Relaxed crystal structures

Ti2TaN2 (R-3m), relaxed in r2SCAN:
{"group": "R-3m", "cell": {"a": 3.043, "c": 21.808}, "sites": [["Ti", "6c", 0, 0, 0.2212], ["Ta", "3a", 0, 0, 0], ["N", "6c", 0, 0, 0.3932]]}

Ti2TaN2 (I4/mmm), relaxed in r2SCAN:
{"group": "I4/mmm", "cell": {"a": 2.978, "c": 12.878}, "sites": [["Ta", "2a", 0, 0, 0], ["N", "4e", 0, 0, 0.1675], ["Ti", "4e", 0, 0, 0.3277]]}

Ti2TaN2 (P4/nmm), relaxed in r2SCAN:
{"group": "P4/nmm", "origin": 2, "cell": {"a": 2.976, "c": 12.859}, "sites": [["Ta", "2c", 0.25, 0.25, 0.0867], ["N", "2c", 0.25, 0.25, 0.2513], ["Ti", "2c", 0.25, 0.25, 0.7444], ["Ti", "2c", 0.25, 0.25, 0.4135], ["N", "2c", 0.25, 0.25, 0.5817]]}

Ti2TaN2 (C2/m), relaxed in r2SCAN:
{"group": "C2/m", "cell": {"a": 5.161, "b": 9.073, "c": 15.253, "beta": 105.53}, "sites": [["Ti", "4i", 0.7175, 0, 0.0863], ["Ti", "8j", 0.7391, 0.3247, 0.0843], ["Ti", "4i", 0.2021, 0, 0.2444], ["Ti", "8j", 0.1889, 0.3263, 0.2478], ["Ta", "4i", 0.6713, 0, 0.4179], ["Ta", "8j", 0.667, 0.3318, 0.4181], ["N", "4g", 0, 0.3354, 0], ["N", "4i", 0.4615, 0, 0.1653], ["N", "8j", 0.4624, 0.3345, 0.1656], ["N", "8j", 0.9278, 0.3349, 0.3313]]}

Ti2TaN2 (C2/m), relaxed in r2SCAN:
{"group": "C2/m", "cell": {"a": 5.16, "b": 9.071, "c": 30.549, "beta": 105.57}, "sites": [["Ti", "4i", 0.7188, 0, 0.0434], ["Ti", "8j", 0.7401, 0.3247, 0.042], ["Ti", "4i", 0.2097, 0, 0.1223], ["Ti", "8j", 0.188, 0.3247, 0.1237], ["Ti", "4i", 0.6466, 0, 0.2087], ["Ti", "8j", 0.6678, 0.3249, 0.2078], ["Ti", "4i", 0.131, 0, 0.2877], ["Ti", "8j", 0.1174, 0.3264, 0.2894], ["Ta", "4i", 0.5999, 0, 0.3744], ["Ta", "8j", 0.5958, 0.332, 0.3745], ["Ta", "4i", 0.2459, 0, 0.4569], ["Ta", "8j", 0.2567, 0.332, 0.4563], ["N", "4g", 0, 0.3351, 0], ["N", "4i", 0.464, 0, 0.0828], ["N", "8j", 0.4641, 0.3345, 0.0828], ["N", "8j", 0.9275, 0.3351, 0.1655], ["N", "4i", 0.3898, 0, 0.2481], ["N", "8j", 0.3909, 0.3344, 0.2484], ["N", "8j", 0.8561, 0.3346, 0.331], ["N", "4h", 0, 0.3343, 0.5]]}

Ti2TaN2 (Cmc21), relaxed in r2SCAN:
{"group": "Cmc2_1", "cell": {"a": 9.009, "b": 5.212, "c": 14.651}, "sites": [["Ta", "4a", 0, -0.0015, 0], ["Ta", "8b", 0.3327, -0.0027, 0], ["N", "8b", 0.3326, 0.6655, 0.0855], ["Ti", "4a", 0, 0.3225, 0.169], ["Ti", "8b", 0.3286, 0.3399, 0.1701], ["N", "4a", 0, 0.0003, 0.2509], ["N", "8b", 0.333, 0.0008, 0.251], ["Ti", "4a", 0, 0.6627, 0.3309], ["Ti", "8b", 0.3376, 0.6718, 0.3327], ["N", "4a", 0, 0.3366, 0.4162]]}

Ti2TaN2 (P-1), relaxed in r2SCAN:
{"group": "P-1", "cell": {"a": 5.163, "b": 5.221, "c": 14.859, "alpha": 92.18, "beta": 96.03, "gamma": 119.69}, "sites": [["Ti", "2i", 0.6898, 0.0289, 0.0864], ["Ti", "2i", 0.0367, 0.6777, 0.0844], ["Ti", "2i", 0.3869, 0.3785, 0.0843], ["Ti", "2i", 0.123, 0.0821, 0.2445], ["Ti", "2i", 0.4358, 0.7367, 0.2477], ["Ti", "2i", 0.7824, 0.431, 0.2476], ["Ta", "2i", 0.5342, 0.1398, 0.4183], ["Ta", "2i", 0.8631, 0.8024, 0.4181], ["Ta", "2i", 0.1967, 0.4746, 0.4177], ["N", "2i", 0.3352, 0.6707, 0], ["N", "2i", 0.4081, 0.0557, 0.1653], ["N", "2i", 0.7434, 0.7245, 0.1655], ["N", "2i", 0.0747, 0.3869, 0.1656], ["N", "2i", 0.1565, 0.7815, 0.3312], ["N", "2i", 0.485, 0.441, 0.3314]]}

Ti2TaN2 (Cmce), relaxed in r2SCAN:
{"group": "Cmce", "cell": {"a": 9.065, "b": 5.16, "c": 29.417}, "sites": [["Ti", "8f", 0, 0.6491, 0.0431], ["Ti", "16g", 0.3249, 0.6725, 0.0421], ["Ti", "8f", 0, 0.0085, 0.122], ["Ti", "16g", 0.3265, 0.9918, 0.1238], ["Ta", "8f", 0, 0.3392, 0.2089], ["Ta", "16g", 0.3323, 0.3361, 0.2091], ["N", "8d", 0.3353, 0, 0], ["N", "8f", 0, 0.3305, 0.0826], ["N", "16g", 0.3345, 0.3311, 0.0828], ["N", "16g", 0.3341, 0.6654, 0.1654]]}

Ti2TaN2 (C2/m), relaxed in r2SCAN:
{"group": "C2/m", "cell": {"a": 5.17, "b": 9.06, "c": 30.019, "beta": 102.08}, "sites": [["Ti", "4i", 0.7024, 0, 0.0436], ["Ti", "8j", 0.7249, 0.3246, 0.0421], ["Ti", "4i", 0.1641, 0, 0.1224], ["Ti", "8j", 0.142, 0.3246, 0.1241], ["Ti", "4i", 0.5688, 0, 0.2089], ["Ti", "8j", 0.5905, 0.3247, 0.2081], ["Ti", "4i", 0.0201, 0, 0.2888], ["Ti", "8j", 0.0117, 0.3274, 0.2903], ["Ta", "4i", 0.4452, 0, 0.3738], ["Ta", "8j", 0.4516, 0.3333, 0.3753], ["Ta", "4i", 0.2064, 0, 0.4603], ["Ta", "8j", 0.1857, 0.3326, 0.4581], ["N", "4g", 0, 0.3351, 0], ["N", "4i", 0.4328, 0, 0.0829], ["N", "8j", 0.4332, 0.3345, 0.083], ["N", "8j", 0.8656, 0.3352, 0.166], ["N", "4i", 0.2962, 0, 0.2487], ["N", "8j", 0.2988, 0.3343, 0.249], ["N", "8j", 0.7302, 0.3332, 0.332], ["N", "4i", 0.8243, 0, 0.4165]]}

Ti3N2 (Cmc21), no spin, relaxed in r2SCAN:
{"group": "Cmc2_1", "cell": {"a": 8.974, "b": 5.169, "c": 14.455}, "sites": [["Ti", "4a", 0, 0.0002, 0], ["Ti", "8b", 0.333, -0.0004, -0.0001], ["N", "8b", 0.3335, 0.6663, 0.0799], ["Ti", "4a", 0, 0.3149, 0.1664], ["Ti", "8b", 0.3252, 0.3398, 0.1675], ["N", "4a", 0, -0.0031, 0.2497], ["N", "8b", 0.3329, 0.0002, 0.25], ["Ti", "4a", 0, 0.6525, 0.3285], ["Ti", "8b", 0.34, 0.6724, 0.3329], ["N", "4a", 0, 0.3345, 0.4195]]}

Ti3N2 (C2/m), no spin, relaxed in r2SCAN:
{"group": "C2/m", "cell": {"a": 5.173, "b": 8.931, "c": 29.553, "beta": 100.04}, "sites": [["Ti", "4i", 0.694, 0, 0.044], ["Ti", "8j", 0.7159, 0.3252, 0.0426], ["Ti", "4i", 0.139, 0, 0.1242], ["Ti", "8j", 0.1174, 0.3255, 0.1256], ["Ti", "4i", 0.5262, 0, 0.2124], ["Ti", "8j", 0.5485, 0.3249, 0.2106], ["Ti", "4i", -0.0256, 0, 0.2925], ["Ti", "8j", -0.0495, 0.3244, 0.2941], ["Ti", "4i", 0.3735, 0, 0.3768], ["Ti", "8j", 0.373, 0.3348, 0.3769], ["Ti", "4i", 0.1138, 0, 0.4582], ["Ti", "8j", 0.1308, 0.3377, 0.461], ["N", "4g", 0, 0.3345, 0], ["N", "4i", 0.4163, 0, 0.0841], ["N", "8j", 0.4165, 0.334, 0.0841], ["N", "8j", 0.8326, 0.3344, 0.1681], ["N", "4i", 0.2487, 0, 0.2521], ["N", "8j", 0.2495, 0.3342, 0.2522], ["N", "8j", 0.6659, 0.3334, 0.3368], ["N", "4i", 0.743, 0, 0.4168]]}

Ti2TaN2 (P-1), relaxed in r2SCAN:
{"group": "P-1", "cell": {"a": 5.191, "b": 5.224, "c": 19.565, "alpha": 92.15, "beta": 93.25, "gamma": 119.78}, "sites": [["Ti", "2i", 0.0255, 0.1717, 0.0632], ["Ti", "2i", 0.0567, 0.5479, 0.1842], ["Ti", "2i", 0.1126, 0.9375, 0.3106], ["Ti", "2i", 0.1842, 0.0197, 0.5604], ["Ti", "2i", 0.2498, 0.1053, 0.8126], ["Ti", "2i", 0.324, 0.4768, 0.9368], ["Ti", "2i", 0.3755, 0.8723, 0.0653], ["Ti", "2i", 0.4036, 0.2433, 0.1866], ["Ta", "2i", 0.1421, 0.6461, 0.4353], ["Ta", "2i", 0.2107, 0.7266, 0.6857], ["Ta", "2i", 0.4549, 0.6053, 0.3143], ["Ta", "2i", 0.4749, 0.3116, 0.4352], ["N", "2i", 0.0485, 0.8744, 0.1248], ["N", "2i", 0.0976, 0.2531, 0.2499], ["N", "2i", 0.1674, 0.3349, 0.5], ["N", "2i", 0.2345, 0.4166, 0.7501], ["N", "2i", 0.2847, 0.7905, 0.8754], ["N", "2i", 0.3353, 0.166, 0], ["N", "2i", 0.3798, 0.543, 0.1246], ["N", "2i", 0.4658, 0.9589, 0.375]]}
